Relaxed surfaces of Ti2O3 (Pnma)

Miller indices refer to the conventional cell with roughly a = 7.8 Å, b = 2.9 Å, c = 8.2 Å. A slab's termination, or an adsorbate's site, needn't be the most stable one. Unless it was free, the lattice is the bulk crystal's, which may come from another functional.

A (013) slab with CO added as an adsorbate (1 C, 97 O and 64 Ti atoms), relaxed in r2SCAN+U with the first 52 atoms held:
162
Lattice="7.8459 0 0 0.0253 23.7904 0 0 0 21.4345" pbc="T T F"
O 2.477 4.053 5.318
O 2.575 15.93 5.338
O 1.546 9.983 5.412
O 1.547 21.885 5.375
Ti 1.645 2.577 6.113
Ti 4.044 4.596 6.144
Ti 4.127 16.614 6.112
O 5.881 17.634 6.052
Ti 2.387 20.402 6.143
Ti 7.801 22.472 6.141
O 0.38 0.956 6.177
O 3.622 6.912 6.242
Ti 2.395 8.535 6.218
Ti 7.792 10.524 6.196
O 0.483 12.864 6.232
Ti 1.726 14.523 6.203
O 3.542 18.732 6.247
O 4.974 2.819 6.304
O 6.875 20.729 6.328
O 6.894 8.781 6.371
O 5.066 14.734 6.373
O 5.779 5.582 6.6
O 6.087 11.563 6.623
O 6.069 23.453 6.584
O 2.907 0.98 6.664
O 7.702 3.54 6.724
O 1.092 6.955 6.74
O 2.964 12.93 6.747
O 1.025 18.878 6.678
O 4.189 21.311 6.709
Ti 6.529 1.771 6.802
O 4.171 9.461 6.78
Ti 6.605 13.647 6.775
O 7.737 15.405 6.766
Ti 5.392 19.506 6.836
Ti 5.317 7.658 6.942
Ti 7.568 17.345 6.856
Ti 4.206 23.253 6.948
Ti 7.644 5.449 7.01
Ti 4.223 11.398 7.017
Ti 3.806 2.475 8.004
Ti 3.936 14.41 8.038
Ti 2.458 18.421 8.043
Ti 0.125 20.36 7.995
Ti 1.501 0.603 8.101
O 1.75 2.585 8.077
Ti 0.161 8.492 8.057
Ti 1.519 12.526 8.134
O 2.156 20.477 8.09
Ti 2.484 6.535 8.162
O 2.183 8.604 8.154
O 1.863 14.588 8.21
O 3.557 4.724 8.136
O 3.654 16.675 8.101
O 0.366 22.598 8.118
O 0.416 10.712 8.187
O 6.827 18.608 8.258
O 4.802 0.721 8.41
O 6.925 6.767 8.366
O 4.907 12.682 8.426
O 0.995 5.079 8.636
O 0.979 17.023 8.567
O 2.952 22.889 8.577
O 7.439 1.275 8.69
O 2.967 11.059 8.664
O 7.467 13.214 8.727
O 4.292 19.176 8.74
O 5.632 3.251 8.777
Ti 7.702 3.378 8.832
Ti 5.43 5.324 8.789
O 4.333 7.244 8.778
O 6.188 9.304 8.811
O 6.142 21.197 8.751
Ti 4.112 9.334 8.927
Ti 6.405 11.396 8.928
O 5.641 15.343 8.881
Ti 7.721 15.314 8.913
Ti 4.108 21.202 8.863
Ti 6.368 23.258 8.903
Ti 5.428 17.396 9.169
Ti 2.504 16.228 9.814
Ti 1.472 22.115 9.864
Ti 3.739 0.386 10.121
O 1.665 0.458 10.055
Ti 0.137 6.412 10.096
Ti 1.496 10.334 10.072
Ti 3.78 12.379 10.103
Ti 0.237 18.34 10.077
O 2.302 18.286 10.066
O 0.347 20.406 10.061
O 3.512 2.503 10.206
Ti 2.427 4.427 10.152
O 2.215 6.51 10.163
O 0.423 8.518 10.236
O 1.69 12.405 10.151
O 3.59 14.443 10.224
O 6.846 4.705 10.293
O 4.945 10.672 10.337
O 4.902 22.508 10.293
O 6.959 16.606 10.412
O 0.915 3.044 10.513
O 3.007 9.042 10.574
O 2.937 20.904 10.568
O 1.08 14.996 10.702
O 5.958 18.977 10.748
O 5.734 1.153 10.802
Ti 5.376 3.226 10.803
O 4.292 5.032 10.808
Ti 6.359 9.189 10.837
O 7.48 11.003 10.795
O 5.739 13.112 10.84
Ti 6.374 21.083 10.793
O 7.498 22.863 10.76
Ti 7.768 1.286 10.876
O 6.106 7.205 10.859
Ti 4.048 7.308 10.93
Ti 7.769 13.237 10.941
Ti 5.459 15.161 10.882
O 4.269 16.918 10.855
Ti 3.914 19.218 10.928
Ti 0.231 4.333 11.908
Ti 3.68 10.326 11.989
Ti 2.608 2.073 12.111
Ti 1.33 8.014 12.132
Ti 2.495 14.071 12.106
Ti 0.336 16.255 12.103
Ti 3.577 22.134 12.057
O 3.772 0.294 12.187
O 6.828 2.816 12.203
O 0.16 6.243 12.207
O 3.707 12.269 12.226
O 0.216 18.226 12.186
O 4.9 20.633 12.183
O 4.951 8.807 12.273
O 6.88 14.699 12.258
O 2.082 4.144 12.351
O 1.819 10.124 12.355
O 1.087 0.989 12.529
O 3.025 18.746 12.547
O 2.881 6.954 12.626
O 1.02 12.851 12.609
O 7.392 20.805 12.609
O 4.316 2.845 12.725
O 4.369 14.827 12.7
Ti 6.241 19.117 12.739
Ti 0.211 22.847 12.745
Ti 5.571 1.228 12.754
Ti 3.811 5.18 12.797
Ti 6.216 7.208 12.823
O 7.482 8.829 12.759
Ti 0.093 11.103 12.795
Ti 5.519 13.166 12.79
Ti 3.863 16.881 12.842
O 2.041 15.945 12.884
Ti 1.35 19.795 12.978
O 1.993 21.817 12.981
O 5.439 17.633 13.52
O 6.531 23.599 13.504
O 5.376 5.736 13.615
O 6.346 11.684 13.563
C 1.068 19.432 14.954
O 0.908 19.216 16.077

A (013) slab with CO added as an adsorbate (1 C, 97 O and 64 Ti atoms), relaxed in r2SCAN+U with the first 52 atoms held:
162
Lattice="7.8459 0 0 0.0253 23.7904 0 0 0 21.4345" pbc="T T F"
O 2.477 4.053 5.318
O 2.575 15.93 5.338
O 1.546 9.983 5.412
O 1.547 21.885 5.375
Ti 1.645 2.577 6.113
Ti 4.044 4.596 6.144
Ti 4.127 16.614 6.112
O 5.881 17.634 6.052
Ti 2.387 20.402 6.143
Ti 7.801 22.472 6.141
O 0.38 0.956 6.177
O 3.622 6.912 6.242
Ti 2.395 8.535 6.218
Ti 7.792 10.524 6.196
O 0.483 12.864 6.232
Ti 1.726 14.523 6.203
O 3.542 18.732 6.247
O 4.974 2.819 6.304
O 6.875 20.729 6.328
O 6.894 8.781 6.371
O 5.066 14.734 6.373
O 5.779 5.582 6.6
O 6.087 11.563 6.623
O 6.069 23.453 6.584
O 2.907 0.98 6.664
O 7.702 3.54 6.724
O 1.092 6.955 6.74
O 2.964 12.93 6.747
O 1.025 18.878 6.678
O 4.189 21.311 6.709
Ti 6.529 1.771 6.802
O 4.171 9.461 6.78
Ti 6.605 13.647 6.775
O 7.737 15.405 6.766
Ti 5.392 19.506 6.836
Ti 5.317 7.658 6.942
Ti 7.568 17.345 6.856
Ti 4.206 23.253 6.948
Ti 7.644 5.449 7.01
Ti 4.223 11.398 7.017
Ti 3.806 2.475 8.004
Ti 3.936 14.41 8.038
Ti 2.458 18.421 8.043
Ti 0.125 20.36 7.995
Ti 1.501 0.603 8.101
O 1.75 2.585 8.077
Ti 0.161 8.492 8.057
Ti 1.519 12.526 8.134
O 2.156 20.477 8.09
Ti 2.484 6.535 8.162
O 2.183 8.604 8.154
O 1.863 14.588 8.21
O 3.558 4.731 8.141
O 3.651 16.676 8.1
O 0.396 22.574 8.126
O 0.415 10.713 8.187
O 6.825 18.607 8.259
O 4.843 0.744 8.369
O 6.924 6.769 8.367
O 4.906 12.683 8.426
O 0.995 5.08 8.641
O 0.975 17.019 8.564
O 2.957 22.893 8.577
O 7.436 1.265 8.694
O 2.964 11.061 8.663
O 7.465 13.215 8.726
O 4.289 19.179 8.733
O 6.143 21.2 8.74
O 5.638 3.261 8.775
Ti 7.71 3.373 8.829
Ti 5.427 5.328 8.79
O 4.331 7.249 8.779
O 6.185 9.307 8.81
Ti 4.11 9.336 8.927
Ti 6.403 11.395 8.925
O 5.636 15.343 8.88
Ti 7.715 15.313 8.911
Ti 4.109 21.215 8.85
Ti 6.364 23.251 8.866
Ti 5.42 17.396 9.165
Ti 2.497 16.222 9.809
Ti 1.426 22.126 9.902
Ti 3.741 0.461 10.021
O 1.67 0.448 10.1
Ti 0.134 6.418 10.097
Ti 1.492 10.338 10.072
Ti 3.777 12.381 10.103
Ti 0.229 18.328 10.073
O 2.292 18.283 10.059
O 0.33 20.386 10.076
O 3.524 2.526 10.199
Ti 2.42 4.439 10.155
O 2.209 6.518 10.166
O 0.418 8.524 10.238
O 1.686 12.409 10.151
O 3.585 14.444 10.222
O 6.845 4.714 10.293
O 4.942 10.676 10.336
O 4.903 22.522 10.28
O 6.95 16.608 10.41
O 0.91 3.037 10.53
O 2.943 20.918 10.517
O 3.003 9.05 10.572
O 1.072 14.998 10.702
O 5.937 18.975 10.744
O 5.712 1.167 10.785
Ti 5.365 3.251 10.801
O 4.284 5.05 10.813
Ti 6.353 9.193 10.837
O 7.476 11.008 10.795
O 5.733 13.117 10.843
O 4.258 16.92 10.85
Ti 6.362 21.074 10.79
O 7.517 22.847 10.768
Ti 7.743 1.287 10.883
O 6.1 7.212 10.86
Ti 4.042 7.316 10.931
Ti 7.763 13.237 10.94
Ti 5.45 15.164 10.883
Ti 3.898 19.22 10.908
Ti 0.215 4.342 11.909
Ti 3.674 10.33 11.988
Ti 3.607 22.169 11.993
Ti 2.571 2.091 12.104
Ti 1.321 8.02 12.136
Ti 2.487 14.072 12.105
Ti 0.326 16.257 12.102
O 3.717 0.312 12.172
O 6.793 2.833 12.199
O 0.149 6.252 12.209
O 3.699 12.274 12.226
O 0.189 18.231 12.191
O 4.867 20.639 12.161
O 2.067 4.177 12.347
O 4.944 8.815 12.274
O 6.871 14.707 12.26
O 1.813 10.129 12.356
O 2.998 18.759 12.52
O 1.022 0.996 12.559
O 2.873 6.971 12.631
O 1.012 12.854 12.608
O 7.329 20.811 12.626
Ti 5.509 1.241 12.725
O 4.273 2.858 12.728
O 4.357 14.834 12.698
Ti 6.205 19.119 12.734
O 1.891 21.892 12.7
Ti 3.797 5.193 12.802
Ti 6.207 7.216 12.824
O 7.473 8.84 12.761
Ti 0.085 11.103 12.796
Ti 5.509 13.172 12.792
Ti 3.837 16.89 12.834
Ti 0.127 22.926 12.778
O 2.025 15.947 12.888
Ti 1.316 19.84 12.879
O 5.4 17.645 13.532
O 6.411 23.6 13.525
O 5.365 5.747 13.619
O 6.34 11.692 13.564
C 1.173 19.616 14.891
O 1.092 19.474 16.034

A (013) slab (96 O and 64 Ti atoms, net moment 4 μB), relaxed in r2SCAN+U with the first 52 atoms held:
160
Lattice="7.8459 0 0 0.0253 23.7904 0 0 0 21.4345" pbc="T T F"
O 2.477 4.053 5.318
O 2.575 15.93 5.338
O 1.546 9.983 5.412
O 1.547 21.885 5.375
Ti 1.645 2.577 6.113
Ti 4.044 4.596 6.144
Ti 4.127 16.614 6.112
O 5.881 17.634 6.052
Ti 2.387 20.402 6.143
Ti 7.801 22.472 6.141
O 0.38 0.956 6.177
O 3.622 6.912 6.242
Ti 2.395 8.535 6.218
Ti 7.792 10.524 6.196
O 0.483 12.864 6.232
Ti 1.726 14.523 6.203
O 3.542 18.732 6.247
O 4.974 2.819 6.304
O 6.875 20.729 6.328
O 6.894 8.781 6.371
O 5.066 14.734 6.373
O 5.779 5.582 6.6
O 6.087 11.563 6.623
O 6.069 23.453 6.584
O 2.907 0.98 6.664
O 7.702 3.54 6.724
O 1.092 6.955 6.74
O 2.964 12.93 6.747
O 1.025 18.878 6.678
O 4.189 21.311 6.709
Ti 6.529 1.771 6.802
O 4.171 9.461 6.78
Ti 6.605 13.647 6.775
O 7.737 15.405 6.766
Ti 5.392 19.506 6.836
Ti 5.317 7.658 6.942
Ti 7.568 17.345 6.856
Ti 4.206 23.253 6.948
Ti 7.644 5.449 7.01
Ti 4.223 11.398 7.017
Ti 3.806 2.475 8.004
Ti 3.936 14.41 8.038
Ti 2.458 18.421 8.043
Ti 0.125 20.36 7.995
Ti 1.501 0.603 8.101
O 1.75 2.585 8.077
Ti 0.161 8.492 8.057
Ti 1.519 12.526 8.134
O 2.156 20.477 8.09
Ti 2.484 6.535 8.162
O 2.183 8.604 8.154
O 1.863 14.588 8.21
O 3.556 4.724 8.136
O 3.654 16.675 8.101
O 0.365 22.598 8.119
O 0.416 10.711 8.186
O 6.829 18.607 8.259
O 4.803 0.722 8.409
O 6.925 6.767 8.366
O 4.907 12.682 8.425
O 0.995 5.079 8.636
O 0.98 17.024 8.57
O 2.955 22.889 8.576
O 7.439 1.275 8.691
O 2.968 11.058 8.663
O 7.468 13.213 8.727
O 4.293 19.178 8.739
O 5.631 3.251 8.776
Ti 7.702 3.378 8.831
Ti 5.43 5.324 8.788
O 4.332 7.244 8.778
O 6.188 9.303 8.81
O 6.136 21.2 8.751
Ti 4.113 9.334 8.926
Ti 6.405 11.396 8.928
O 5.643 15.343 8.881
Ti 7.722 15.314 8.914
Ti 4.108 21.201 8.864
Ti 6.366 23.257 8.905
Ti 5.428 17.397 9.17
Ti 2.505 16.225 9.815
Ti 1.469 22.117 9.858
Ti 3.741 0.388 10.121
O 1.665 0.456 10.056
Ti 0.137 6.412 10.095
Ti 1.496 10.332 10.07
Ti 3.781 12.377 10.102
Ti 0.238 18.34 10.086
O 2.301 18.282 10.073
O 0.338 20.411 10.052
O 3.512 2.505 10.206
Ti 2.427 4.428 10.152
O 2.215 6.511 10.164
O 0.423 8.516 10.236
O 1.691 12.402 10.151
O 3.591 14.439 10.224
O 6.846 4.706 10.291
O 4.945 10.669 10.336
O 4.901 22.509 10.298
O 6.962 16.604 10.413
O 0.915 3.045 10.513
O 3.007 9.041 10.573
O 2.939 20.914 10.561
O 1.083 14.988 10.701
O 5.966 18.976 10.743
O 5.734 1.155 10.802
Ti 5.375 3.229 10.802
O 4.291 5.034 10.808
Ti 6.358 9.187 10.835
O 7.481 10.999 10.795
O 5.74 13.107 10.836
Ti 6.377 21.088 10.799
O 7.497 22.868 10.769
Ti 7.766 1.29 10.875
O 6.106 7.204 10.859
Ti 4.048 7.307 10.93
Ti 7.771 13.234 10.941
Ti 5.462 15.155 10.881
O 4.272 16.909 10.856
Ti 3.91 19.211 10.944
Ti 0.231 4.335 11.907
Ti 3.68 10.322 11.988
Ti 2.607 2.078 12.112
Ti 1.33 8.013 12.131
Ti 2.496 14.063 12.106
Ti 0.341 16.248 12.103
Ti 3.574 22.136 12.058
O 3.773 0.298 12.187
O 6.825 2.821 12.202
O 0.159 6.242 12.207
O 3.709 12.262 12.225
O 0.204 18.205 12.224
O 4.9 20.633 12.19
O 4.951 8.805 12.273
O 6.883 14.689 12.257
O 2.081 4.148 12.351
O 1.819 10.12 12.356
O 1.081 1 12.532
O 2.88 6.955 12.628
O 1.023 12.844 12.61
O 3.027 18.705 12.591
O 7.405 20.796 12.633
O 4.314 2.849 12.728
O 4.373 14.815 12.703
Ti 6.235 19.101 12.715
Ti 5.568 1.234 12.753
Ti 3.811 5.182 12.797
Ti 6.215 7.207 12.822
O 7.482 8.828 12.759
Ti 0.094 11.1 12.795
Ti 5.523 13.158 12.786
Ti 3.87 16.86 12.844
Ti 1.388 19.841 12.841
Ti 0.204 22.87 12.753
O 2.045 15.928 12.891
O 1.981 21.866 12.991
O 5.446 17.628 13.521
O 6.523 23.611 13.52
O 5.374 5.738 13.619
O 6.349 11.679 13.568

A (013) slab with H2O added as an adsorbate (2 H, 97 O and 64 Ti atoms), relaxed in r2SCAN+U with the first 52 atoms held:
163
Lattice="7.8459 0 0 0.0253 23.7904 0 0 0 21.4345" pbc="T T F"
O 2.477 4.053 5.318
O 2.575 15.93 5.338
O 1.546 9.983 5.412
O 1.547 21.885 5.375
Ti 1.645 2.577 6.113
Ti 4.044 4.596 6.144
Ti 4.127 16.614 6.112
O 5.881 17.634 6.052
Ti 2.387 20.402 6.143
Ti 7.801 22.472 6.141
O 0.38 0.956 6.177
O 3.622 6.912 6.242
Ti 2.395 8.535 6.218
Ti 7.792 10.524 6.196
O 0.483 12.864 6.232
Ti 1.726 14.523 6.203
O 3.542 18.732 6.247
O 4.974 2.819 6.304
O 6.875 20.729 6.328
O 6.894 8.781 6.371
O 5.066 14.734 6.373
O 5.779 5.582 6.6
O 6.087 11.563 6.623
O 6.069 23.453 6.584
O 2.907 0.98 6.664
O 7.702 3.54 6.724
O 1.092 6.955 6.74
O 2.964 12.93 6.747
O 1.025 18.878 6.678
O 4.189 21.311 6.709
Ti 6.529 1.771 6.802
O 4.171 9.461 6.78
Ti 6.605 13.647 6.775
O 7.737 15.405 6.766
Ti 5.392 19.506 6.836
Ti 5.317 7.658 6.942
Ti 7.568 17.345 6.856
Ti 4.206 23.253 6.948
Ti 7.644 5.449 7.01
Ti 4.223 11.398 7.017
Ti 3.806 2.475 8.004
Ti 3.936 14.41 8.038
Ti 2.458 18.421 8.043
Ti 0.125 20.36 7.995
Ti 1.501 0.603 8.101
O 1.75 2.585 8.077
Ti 0.161 8.492 8.057
Ti 1.519 12.526 8.134
O 2.156 20.477 8.09
Ti 2.484 6.535 8.162
O 2.183 8.604 8.154
O 1.863 14.588 8.21
O 3.567 4.738 8.139
O 3.632 16.664 8.091
O 0.407 22.581 8.145
O 0.376 10.722 8.15
O 6.821 18.602 8.248
O 4.853 0.747 8.363
O 6.927 6.768 8.363
O 4.889 12.676 8.438
O 1.021 5.086 8.643
O 2.967 11.042 8.639
O 0.952 17.007 8.551
O 2.939 22.916 8.604
O 7.443 1.274 8.704
O 7.441 13.218 8.726
O 4.302 19.146 8.718
O 5.661 3.279 8.767
Ti 5.442 5.346 8.789
O 4.338 7.252 8.778
O 6.167 9.301 8.811
Ti 4.104 21.211 8.835
O 6.197 21.183 8.79
Ti 7.731 3.384 8.852
Ti 6.373 11.382 8.917
O 5.618 15.324 8.877
Ti 7.702 15.297 8.885
Ti 6.392 23.254 8.871
Ti 4.091 9.334 8.958
Ti 5.399 17.365 9.143
Ti 2.475 16.206 9.788
Ti 1.483 10.341 9.95
Ti 3.749 0.462 10.015
Ti 0.172 18.283 10.04
Ti 1.478 22.199 10.019
O 1.676 0.497 10.129
Ti 2.456 4.464 10.14
Ti 0.172 6.457 10.084
Ti 3.769 12.341 10.143
O 1.657 12.429 10.111
O 2.255 18.257 10.07
O 3.539 2.55 10.151
O 2.247 6.527 10.151
O 0.423 8.542 10.19
O 3.569 14.443 10.227
O 0.416 20.374 10.213
O 6.885 4.727 10.306
O 4.918 22.528 10.28
O 4.918 10.644 10.352
O 6.918 16.563 10.406
O 2.974 20.912 10.51
O 0.961 3.043 10.579
O 2.917 9.073 10.749
O 7.467 11.017 10.749
O 1.047 14.974 10.694
O 6.012 18.992 10.726
O 5.677 1.199 10.775
Ti 5.412 3.261 10.761
O 4.335 5.054 10.764
Ti 6.357 9.226 10.831
O 4.241 16.928 10.844
Ti 6.358 21.062 10.808
O 7.467 22.878 10.755
Ti 7.701 1.329 10.884
O 6.163 7.228 10.864
Ti 4.109 7.328 10.93
O 5.725 13.103 10.874
Ti 7.779 13.18 10.906
Ti 5.404 15.16 10.906
Ti 3.939 19.18 10.895
Ti 0.249 4.385 11.943
Ti 3.653 22.195 11.924
Ti 2.546 2.166 11.976
Ti 1.544 8.094 12.098
Ti 2.486 14.095 12.076
Ti 0.297 16.233 12.079
O 3.691 0.342 12.158
O 6.797 2.828 12.184
O 0.277 6.311 12.202
Ti 3.672 10.29 12.167
O 0.138 18.171 12.174
Ti 1.261 19.945 12.16
O 4.909 20.647 12.19
O 2.128 4.218 12.331
O 5.01 8.804 12.296
O 3.75 12.308 12.333
O 6.868 14.637 12.268
O 1.787 22.024 12.312
O 0.981 1.024 12.572
O 2.994 6.89 12.61
O 7.55 8.965 12.637
O 1.073 12.744 12.561
O 2.804 18.854 12.57
Ti 5.475 1.269 12.712
O 4.276 2.9 12.679
Ti 0.389 10.907 12.73
O 4.314 14.891 12.678
Ti 6.144 19.045 12.728
O 7.384 20.699 12.707
Ti 0.101 23.106 12.742
Ti 3.917 5.162 12.774
Ti 6.338 7.252 12.815
Ti 5.437 13.153 12.799
Ti 3.718 16.993 12.807
O 1.976 15.949 12.905
O 2.082 9.89 13.101
O 6.426 11.766 13.247
O 5.527 5.724 13.534
O 6.346 23.618 13.537
O 5.305 17.611 13.594
H 5.638 14.92 14.663
O 5.697 13.964 14.813
H 6.593 13.774 15.116

A (013) slab with H2O added as an adsorbate (2 H, 97 O and 64 Ti atoms), relaxed in r2SCAN+U with the first 52 atoms held:
163
Lattice="7.8459 0 0 0.0253 23.7904 0 0 0 21.4345" pbc="T T F"
O 2.477 4.053 5.318
O 2.575 15.93 5.338
O 1.546 9.983 5.412
O 1.547 21.885 5.375
Ti 1.645 2.577 6.113
Ti 4.044 4.596 6.144
Ti 4.127 16.614 6.112
O 5.881 17.634 6.052
Ti 2.387 20.402 6.143
Ti 7.801 22.472 6.141
O 0.38 0.956 6.177
O 3.622 6.912 6.242
Ti 2.395 8.535 6.218
Ti 7.792 10.524 6.196
O 0.483 12.864 6.232
Ti 1.726 14.523 6.203
O 3.542 18.732 6.247
O 4.974 2.819 6.304
O 6.875 20.729 6.328
O 6.894 8.781 6.371
O 5.066 14.734 6.373
O 5.779 5.582 6.6
O 6.087 11.563 6.623
O 6.069 23.453 6.584
O 2.907 0.98 6.664
O 7.702 3.54 6.724
O 1.092 6.955 6.74
O 2.964 12.93 6.747
O 1.025 18.878 6.678
O 4.189 21.311 6.709
Ti 6.529 1.771 6.802
O 4.171 9.461 6.78
Ti 6.605 13.647 6.775
O 7.737 15.405 6.766
Ti 5.392 19.506 6.836
Ti 5.317 7.658 6.942
Ti 7.568 17.345 6.856
Ti 4.206 23.253 6.948
Ti 7.644 5.449 7.01
Ti 4.223 11.398 7.017
Ti 3.806 2.475 8.004
Ti 3.936 14.41 8.038
Ti 2.458 18.421 8.043
Ti 0.125 20.36 7.995
Ti 1.501 0.603 8.101
O 1.75 2.585 8.077
Ti 0.161 8.492 8.057
Ti 1.519 12.526 8.134
O 2.156 20.477 8.09
Ti 2.484 6.535 8.162
O 2.183 8.604 8.154
O 1.863 14.588 8.21
O 3.568 4.744 8.139
O 3.625 16.66 8.088
O 0.408 22.583 8.144
O 0.384 10.715 8.157
O 6.822 18.606 8.247
O 4.854 0.749 8.363
O 6.929 6.774 8.362
O 4.887 12.677 8.429
O 1.021 5.088 8.644
O 0.951 17.007 8.553
O 2.939 22.917 8.604
O 7.442 1.276 8.703
O 2.976 11.06 8.652
O 7.469 13.202 8.733
O 4.303 19.146 8.716
O 5.66 3.282 8.768
Ti 5.443 5.347 8.791
O 4.34 7.262 8.777
O 6.165 9.312 8.817
Ti 4.105 21.21 8.834
O 6.197 21.185 8.79
Ti 7.73 3.382 8.852
Ti 6.374 11.4 8.938
O 5.612 15.319 8.869
Ti 7.694 15.294 8.912
Ti 6.391 23.252 8.869
Ti 4.094 9.338 8.97
Ti 5.398 17.366 9.136
Ti 2.465 16.211 9.802
Ti 1.443 10.313 9.918
Ti 3.75 0.46 10.015
Ti 0.173 18.276 10.045
Ti 1.478 22.196 10.018
O 1.677 0.5 10.128
Ti 2.456 4.463 10.141
Ti 0.175 6.453 10.089
O 2.251 6.531 10.143
Ti 3.787 12.37 10.146
O 2.254 18.265 10.068
O 3.539 2.552 10.151
O 0.418 8.538 10.188
O 1.712 12.357 10.151
O 3.554 14.436 10.217
O 0.417 20.373 10.212
O 6.886 4.728 10.306
O 4.919 22.53 10.279
O 4.917 10.661 10.358
O 6.912 16.567 10.399
O 2.976 20.913 10.508
O 0.959 3.042 10.577
O 2.908 9.12 10.748
O 1.055 14.953 10.698
O 6.012 18.995 10.727
O 5.678 1.201 10.778
Ti 5.41 3.261 10.763
O 4.335 5.058 10.765
Ti 6.351 9.216 10.833
O 7.468 11.018 10.753
O 5.691 13.119 10.814
O 4.243 16.923 10.826
Ti 6.359 21.059 10.809
O 7.468 22.879 10.755
Ti 7.702 1.325 10.883
O 6.16 7.226 10.86
Ti 4.102 7.34 10.93
Ti 7.732 13.199 10.937
Ti 5.42 15.139 10.892
Ti 3.938 19.176 10.898
Ti 0.248 4.382 11.94
Ti 3.654 22.192 11.922
Ti 2.543 2.158 11.976
Ti 1.558 8.111 12.121
Ti 2.521 14.069 12.093
Ti 0.31 16.222 12.075
O 3.69 0.342 12.157
O 6.796 2.833 12.187
O 0.272 6.304 12.201
Ti 3.733 10.33 12.217
O 3.705 12.32 12.243
O 0.137 18.164 12.173
Ti 1.264 19.935 12.16
O 4.908 20.649 12.191
O 2.125 4.216 12.331
O 5 8.773 12.289
O 6.864 14.673 12.28
O 1.788 22.021 12.313
O 0.978 1.018 12.569
O 2.984 6.899 12.612
O 7.543 8.944 12.645
O 0.999 12.721 12.603
O 4.329 14.901 12.645
O 2.803 18.851 12.564
Ti 5.474 1.268 12.715
O 4.273 2.901 12.679
Ti 6.143 19.042 12.731
O 7.385 20.699 12.707
Ti 0.099 23.09 12.741
Ti 3.91 5.154 12.773
Ti 6.336 7.244 12.816
Ti 0.291 10.925 12.764
Ti 5.569 13.112 12.821
Ti 3.732 16.964 12.793
O 1.977 15.935 12.911
O 2.093 9.937 13.034
O 6.27 11.521 13.291
O 5.513 5.723 13.537
O 6.346 23.616 13.534
O 5.295 17.619 13.599
H 5.474 14.914 14.604
O 5.607 13.986 14.858
H 6.47 13.93 15.284
